Relaxed structures: P63/mcm Zr5Al3C(10-10) on P63mc MoN(10-10)

2 cells of Zr5Al3C(10-10) on 3 of MoN(10-10), with [0001] along [1-210]; the film is strained by +2.1% and +1.9% in the plane and −1.2% along its normal. The learned potential PET-MAD placed the film on the substrate, for up to three pairs of terminations. DFT then relaxed up to 6 Å on each side of the interface, with the rest of the substrate held and the rest of the film rigid, and the same atoms of each slab alone.

The interface (24 Al, 8 C, 72 Mo, 72 N and 40 Zr atoms), relaxed in r2SCAN+rVV10:
216
Lattice="0 5.7333 0 -16.9112 0 0 0 0 40.96" pbc="T T F"
N -12.697 1.425 6.627
N -7.06 1.425 6.627
N -1.423 1.425 6.627
N -12.7 4.296 6.627
N -7.063 4.296 6.627
N -1.426 4.296 6.627
Mo -13.968 5.731 7.329
Mo -8.331 5.731 7.329
Mo -2.694 5.731 7.329
Mo -14.025 2.859 7.413
Mo -11.372 2.867 7.362
Mo -8.387 2.859 7.413
Mo -5.735 2.867 7.362
Mo -2.75 2.859 7.413
Mo -0.098 2.867 7.362
Mo -11.333 5.729 7.413
Mo -5.696 5.729 7.413
Mo -0.059 5.729 7.413
N -15.507 1.426 7.843
N -9.87 1.426 7.843
N -4.233 1.426 7.843
N -15.504 4.297 7.84
N -9.867 4.297 7.84
N -4.23 4.297 7.84
N -12.635 2.859 8.943
N -6.998 2.859 8.943
N -1.361 2.859 8.943
N -12.76 5.726 8.93
N -7.123 5.726 8.93
N -1.486 5.726 8.93
Mo -16.884 1.347 9.665
Mo -11.247 1.347 9.665
Mo -5.61 1.347 9.665
Mo -14.126 1.515 9.724
Mo -8.489 1.515 9.724
Mo -2.852 1.515 9.724
Mo -14.125 4.21 9.726
Mo -8.488 4.21 9.726
Mo -2.85 4.21 9.726
Mo -16.884 4.372 9.664
Mo -11.247 4.372 9.664
Mo -5.61 4.372 9.664
N -15.61 2.862 10.536
N -9.973 2.862 10.536
N -4.336 2.862 10.536
N -15.462 5.728 10.537
N -9.825 5.728 10.537
N -4.188 5.728 10.537
N -12.653 1.433 11.353
N -7.016 1.433 11.353
N -1.379 1.433 11.353
N -12.655 4.3 11.353
N -7.018 4.3 11.353
N -1.381 4.3 11.353
Mo -14.083 2.867 12.075
Mo -8.446 2.867 12.075
Mo -2.809 2.867 12.075
Mo -14.118 0 12.209
Mo -11.299 0 12.209
Mo -8.481 0 12.209
Mo -5.662 0 12.209
Mo -2.844 0 12.209
Mo -0.025 0 12.209
Mo -16.901 2.867 12.343
Mo -11.264 2.867 12.343
Mo -5.627 2.867 12.343
N -15.455 1.432 13.036
N -9.818 1.432 13.036
N -4.181 1.432 13.036
N -15.455 4.301 13.036
N -9.818 4.301 13.036
N -4.181 4.301 13.036
N -12.637 0 13.862
N -7 0 13.862
N -1.363 0 13.862
N -12.814 2.867 13.864
N -7.177 2.867 13.864
N -1.54 2.867 13.864
Mo -16.901 1.549 14.625
Mo -11.264 1.549 14.625
Mo -5.627 1.549 14.625
Mo -16.901 4.184 14.625
Mo -11.264 4.184 14.625
Mo -5.627 4.184 14.625
Mo -14.083 1.318 14.758
Mo -8.446 1.318 14.758
Mo -2.809 1.318 14.758
Mo -14.083 4.416 14.758
Mo -8.446 4.416 14.758
Mo -2.809 4.416 14.758
N -9.984 0.002 15.508
N -15.447 2.865 15.508
N -9.831 2.864 15.498
N -4.164 2.868 15.531
N -15.643 5.729 15.526
N -4.366 5.732 15.535
N -12.601 1.419 16.339
N -6.962 1.423 16.337
N -12.648 4.285 16.333
N -7.029 4.305 16.346
N -1.398 4.293 16.343
N -1.354 1.435 16.359
Mo -14.074 0.03 17.095
Mo -2.812 0.026 17.065
Mo -8.45 0.052 17.055
Mo -14.112 2.797 17.147
Mo -8.453 2.792 17.072
Mo -2.84 2.824 17.18
Mo -11.261 2.914 17.206
Mo -5.655 2.912 17.163
Mo -0.016 2.919 17.187
Mo -11.244 5.665 17.26
Mo -5.642 5.694 17.318
Mo -0.007 5.668 17.32
N -15.528 1.396 17.97
N -4.229 1.431 17.999
N -9.811 1.453 17.971
N -15.471 4.314 17.986
N -9.741 4.265 17.964
N -4.178 4.301 18.016
N -12.603 2.834 18.784
N -7.05 2.868 18.759
N -12.739 5.694 18.781
N -1.53 5.718 18.803
N -7.188 0.009 18.856
N -1.303 2.864 18.866
Mo -11.233 1.259 19.529
Mo -11.212 4.381 19.535
Mo -16.904 1.274 19.632
Mo -5.674 1.278 19.613
Mo -14.076 1.528 19.564
Mo -2.804 1.592 19.628
Mo -14.064 4.107 19.564
Mo -5.675 4.442 19.586
Mo -2.791 4.125 19.671
Mo -16.9 4.448 19.65
Mo -8.4 4.114 19.845
Mo -8.394 1.627 19.854
N -9.702 5.725 20.244
N -15.67 2.851 20.295
N -4.135 0.044 20.457
N -4.418 2.892 20.496
N -15.293 5.71 20.584
N -10.046 2.848 20.655
Al -1.664 0.043 21.613
Zr -12.031 2.703 21.739
Al -6.706 2.903 21.672
Zr -13.29 5.566 21.705
Al -10.467 0.04 21.9
Al -14.812 2.893 21.898
Zr -4.118 1.55 22.229
Zr -4.251 4.418 22.18
Zr -16.1 0.117 22.819
Zr -7.462 0.098 22.768
Zr -9.199 2.982 22.831
Zr -0.925 2.973 22.778
C -16.895 1.598 24.438
C -16.907 4.454 24.435
Al -5.084 0.103 24.516
Al -13.497 0.155 24.482
Zr -10.219 0.203 24.531
Zr -1.879 0.169 24.464
C -8.375 1.584 24.456
Zr -15.043 3.045 24.527
Zr -6.489 3.001 24.473
Al -3.283 3.09 24.511
Al -11.82 3.276 24.472
C -8.39 4.458 24.451
Zr -15.975 0.178 26.042
Zr -9.316 3.059 26.048
Zr -0.884 3.05 26.049
Zr -7.481 0.158 26.054
Zr -12.641 1.63 26.761
Zr -4.186 1.63 26.761
Zr -12.643 4.494 26.924
Zr -4.188 4.494 26.924
Al -10.134 0.255 27.343
Al -1.678 0.255 27.343
Al -15.157 2.997 27.345
Al -6.702 2.997 27.345
Al -14.358 0.257 28.72
Al -5.902 0.257 28.72
Al -10.927 2.999 28.717
Al -2.471 2.999 28.717
Zr -16.869 4.498 29.138
Zr -8.414 4.498 29.138
Zr -16.872 1.629 29.3
Zr -8.416 1.629 29.3
Zr -11.723 0.183 29.973
Zr -3.267 0.183 29.973
Zr -13.564 3.071 29.972
Zr -5.108 3.071 29.972
C -12.646 1.627 31.544
C -4.19 1.627 31.544
Al -9.269 0.057 31.562
Al -0.814 0.057 31.562
Zr -14.533 0.213 31.578
Zr -6.078 0.213 31.578
Zr -10.762 3.041 31.576
Zr -2.306 3.041 31.576
Al -16.021 3.199 31.563
Al -7.566 3.199 31.563
C -12.646 4.496 31.553
C -4.19 4.496 31.553
Zr -11.72 0.19 33.108
Zr -3.265 0.19 33.108
Zr -13.565 3.069 33.109
Zr -5.109 3.069 33.109
Zr -16.871 1.628 33.744
Zr -8.415 1.628 33.744
Zr -16.868 4.499 33.97
Zr -8.413 4.499 33.97
Al -14.369 0.255 34.405
Al -5.913 0.255 34.405
Al -10.916 3.011 34.405
Al -2.46 3.011 34.405

The strained slab of P63/mcm Zr5Al3C(10-10) alone (24 Al, 8 C and 40 Zr atoms), relaxed in r2SCAN+rVV10:
72
Lattice="0 5.7333 0 -16.9112 0 0 0 0 25.92" pbc="T T F"
Al -10.188 0.453 6.553
Al -1.733 0.454 6.553
Al -15.137 3.199 6.553
Al -6.681 3.2 6.553
Zr -12.66 4.69 6.931
Zr -4.204 4.691 6.931
Zr -12.664 1.824 7.251
Zr -4.209 1.823 7.251
Zr -15.968 0.384 7.856
Zr -7.512 0.384 7.856
Zr -9.355 3.265 7.855
Zr -0.9 3.265 7.855
Al -13.524 0.237 9.415
Al -5.068 0.237 9.415
Zr -10.302 0.427 9.411
Zr -1.847 0.427 9.411
C -16.89 1.824 9.406
C -8.434 1.824 9.406
Zr -15.021 3.221 9.411
Zr -6.566 3.221 9.411
Al -11.798 3.411 9.413
Al -3.343 3.41 9.414
C -16.89 4.691 9.4
C -8.434 4.691 9.4
Zr -15.975 0.37 11.012
Zr -7.519 0.37 11.012
Zr -9.35 3.278 11.012
Zr -0.894 3.278 11.012
Zr -12.659 1.826 11.69
Zr -4.204 1.826 11.69
Zr -12.662 4.69 11.853
Zr -4.206 4.69 11.853
Al -10.152 0.451 12.273
Al -1.696 0.451 12.273
Al -15.175 3.193 12.274
Al -6.72 3.193 12.274
Al -14.376 0.453 13.649
Al -5.92 0.453 13.649
Al -10.945 3.195 13.646
Al -2.489 3.195 13.646
Zr -16.888 4.694 14.067
Zr -8.432 4.694 14.067
Zr -16.89 1.825 14.23
Zr -8.435 1.825 14.23
Zr -11.741 0.38 14.902
Zr -3.285 0.38 14.902
Zr -13.582 3.267 14.901
Zr -5.126 3.267 14.901
Al -9.287 0.253 16.492
Al -0.832 0.253 16.492
Zr -14.551 0.409 16.508
Zr -6.096 0.409 16.508
C -12.664 1.823 16.474
C -4.208 1.823 16.474
Zr -10.78 3.237 16.506
Zr -2.324 3.237 16.506
Al -16.039 3.395 16.493
Al -7.584 3.395 16.493
C -12.664 4.692 16.483
C -4.208 4.692 16.483
Zr -11.739 0.386 18.038
Zr -3.283 0.386 18.038
Zr -13.583 3.265 18.038
Zr -5.128 3.265 18.038
Zr -16.889 1.824 18.673
Zr -8.434 1.824 18.673
Zr -16.886 4.696 18.899
Zr -8.431 4.696 18.899
Al -14.387 0.451 19.335
Al -5.931 0.451 19.335
Al -10.934 3.207 19.334
Al -2.478 3.207 19.334

The interface (24 Al, 8 C, 72 Mo, 72 N and 40 Zr atoms), relaxed in r2SCAN+rVV10:
216
Lattice="0 5.7333 0 -16.9112 0 0 0 0 40.96" pbc="T T F"
N -12.651 2.861 6.634
N -7.014 2.861 6.634
N -1.377 2.861 6.634
N -12.689 5.728 6.623
N -7.052 5.728 6.623
N -1.415 5.728 6.623
Mo -11.365 1.385 7.375
Mo -5.728 1.385 7.375
Mo -0.091 1.385 7.375
Mo -14.015 1.468 7.387
Mo -8.378 1.468 7.387
Mo -2.741 1.468 7.387
Mo -14.015 4.26 7.386
Mo -11.367 4.346 7.373
Mo -8.378 4.26 7.386
Mo -5.729 4.346 7.373
Mo -2.741 4.26 7.386
Mo -0.092 4.346 7.373
N -15.521 2.864 7.851
N -9.884 2.864 7.851
N -4.247 2.864 7.851
N -15.475 5.729 7.855
N -9.838 5.729 7.855
N -4.2 5.729 7.855
N -12.676 1.429 8.937
N -7.039 1.429 8.937
N -1.402 1.429 8.937
N -12.668 4.292 8.937
N -7.03 4.292 8.937
N -1.393 4.292 8.937
Mo -14.129 2.87 9.634
Mo -8.492 2.87 9.634
Mo -2.855 2.87 9.634
Mo -16.865 0.001 9.668
Mo -11.228 0.001 9.668
Mo -5.591 0.001 9.668
Mo -14.112 5.723 9.672
Mo -8.475 5.723 9.672
Mo -2.838 5.723 9.672
Mo -16.89 2.856 9.75
Mo -11.253 2.856 9.75
Mo -5.616 2.856 9.75
N -15.462 1.425 10.541
N -9.825 1.425 10.541
N -4.188 1.425 10.541
N -15.473 4.301 10.541
N -9.836 4.301 10.541
N -4.199 4.301 10.541
N -12.8 2.866 11.364
N -7.163 2.866 11.364
N -1.526 2.866 11.364
N -12.625 5.732 11.351
N -6.988 5.732 11.351
N -1.351 5.732 11.351
Mo -16.901 1.549 12.146
Mo -11.264 1.549 12.146
Mo -5.627 1.549 12.146
Mo -16.901 4.184 12.146
Mo -11.264 4.184 12.146
Mo -5.627 4.184 12.146
Mo -14.083 1.318 12.28
Mo -8.446 1.318 12.28
Mo -2.809 1.318 12.28
Mo -14.083 4.416 12.28
Mo -8.446 4.416 12.28
Mo -2.809 4.416 12.28
N -15.633 0 13.04
N -9.996 0 13.04
N -4.359 0 13.04
N -15.455 2.867 13.042
N -9.818 2.867 13.042
N -4.181 2.867 13.042
N -12.637 1.435 13.869
N -7 1.435 13.869
N -1.363 1.435 13.869
N -12.637 4.299 13.869
N -7 4.299 13.869
N -1.363 4.299 13.869
Mo -14.083 0 14.562
Mo -8.446 0 14.562
Mo -2.809 0 14.562
Mo -14.118 2.867 14.695
Mo -11.299 2.867 14.695
Mo -8.481 2.867 14.695
Mo -5.662 2.867 14.695
Mo -2.844 2.867 14.695
Mo -0.025 2.867 14.695
Mo -16.901 0 14.829
Mo -11.264 0 14.829
Mo -5.627 0 14.829
N -15.452 1.434 15.519
N -9.811 1.436 15.526
N -4.16 1.43 15.544
N -15.442 4.301 15.494
N -9.822 4.294 15.522
N -4.185 4.289 15.54
N -12.805 0 16.346
N -12.662 2.864 16.346
N -7.006 2.856 16.349
N -1.536 5.727 16.346
N -1.395 2.858 16.363
N -7.165 5.718 16.354
Mo -0.001 4.39 17.043
Mo -11.274 1.332 17.141
Mo -5.637 1.317 17.138
Mo -0.002 1.318 17.092
Mo -11.256 4.384 17.114
Mo -5.623 4.385 17.117
Mo -14.102 1.528 17.237
Mo -8.435 1.516 17.272
Mo -2.803 1.508 17.305
Mo -14.108 4.196 17.252
Mo -8.432 4.183 17.282
Mo -2.806 4.207 17.281
N -9.802 0.015 17.974
N -9.923 2.828 17.986
N -4.339 2.84 17.992
N -15.653 2.881 17.976
N -15.528 5.698 17.973
N -4.211 5.726 17.983
N -6.949 1.443 18.826
N -12.633 1.462 18.811
N -12.743 4.314 18.801
N -1.294 4.298 18.761
N -1.294 1.428 18.906
N -7.115 4.303 18.906
Mo -14.129 0.142 19.532
Mo -14.155 2.77 19.541
Mo -8.471 0.144 19.628
Mo -8.485 2.728 19.623
Mo -2.752 2.871 19.552
Mo -11.3 3.032 19.594
Mo -11.272 5.62 19.556
Mo -5.626 5.619 19.62
Mo -2.752 5.728 19.559
Mo -5.642 3.01 19.67
Mo -0.039 3.033 19.925
Mo -0.05 5.559 19.941
N -15.633 1.423 20.262
N -9.707 4.303 20.29
N -4.087 1.417 20.46
N -4.145 4.293 20.474
N -10.036 1.434 20.591
N -15.312 4.303 20.691
Al -6.772 1.418 21.607
Zr -12.052 1.527 21.662
Al -1.713 4.277 21.707
Zr -13.323 4.402 21.754
Al -14.87 1.377 21.92
Al -10.53 4.287 21.911
Zr -4.237 2.823 22.162
Zr -4.255 5.695 22.193
Zr -9.243 1.382 22.838
Zr -0.928 1.377 22.839
Zr -7.522 4.263 22.814
Zr -16.139 4.232 22.874
Al -11.852 1.445 24.495
Zr -6.554 1.359 24.488
Al -3.354 1.421 24.513
C -8.438 2.807 24.454
C -0.044 2.791 24.491
Al -13.551 4.046 24.526
Zr -10.306 4.236 24.547
Al -5.14 4.186 24.521
Zr -1.945 4.248 24.511
C -8.443 5.666 24.459
C -0.047 5.661 24.494
Zr -15.107 1.329 24.561
Zr -9.374 1.367 26.06
Zr -0.955 1.368 26.088
Zr -16.032 4.207 26.086
Zr -7.549 4.22 26.071
Zr -12.696 5.651 26.785
Zr -4.24 5.651 26.785
Zr -12.698 2.782 26.948
Zr -4.242 2.782 26.948
Al -15.212 1.285 27.369
Al -6.756 1.285 27.369
Al -10.189 4.276 27.367
Al -1.733 4.276 27.367
Al -10.982 1.287 28.741
Al -2.526 1.287 28.741
Al -14.413 4.279 28.744
Al -5.957 4.279 28.744
Zr -8.469 2.786 29.162
Zr -0.013 2.786 29.162
Zr -8.471 5.651 29.324
Zr -0.016 5.651 29.324
Zr -13.618 1.359 29.996
Zr -5.163 1.359 29.996
Zr -11.778 4.205 29.997
Zr -3.322 4.205 29.997
Zr -10.816 1.329 31.601
Zr -2.361 1.329 31.601
Al -16.076 1.487 31.587
Al -7.62 1.487 31.587
C -12.7 2.784 31.577
C -4.245 2.784 31.577
Al -9.324 4.078 31.586
Al -0.869 4.078 31.586
Zr -14.588 4.235 31.602
Zr -6.132 4.235 31.602
C -12.7 5.648 31.569
C -4.245 5.648 31.569
Zr -13.62 1.357 33.133
Zr -5.164 1.357 33.133
Zr -11.775 4.211 33.133
Zr -3.32 4.211 33.133
Zr -8.47 5.65 33.768
Zr -0.015 5.65 33.768
Zr -8.467 2.787 33.994
Zr -0.012 2.787 33.994
Al -10.971 1.299 34.429
Al -2.515 1.299 34.429
Al -14.424 4.276 34.429
Al -5.968 4.276 34.429
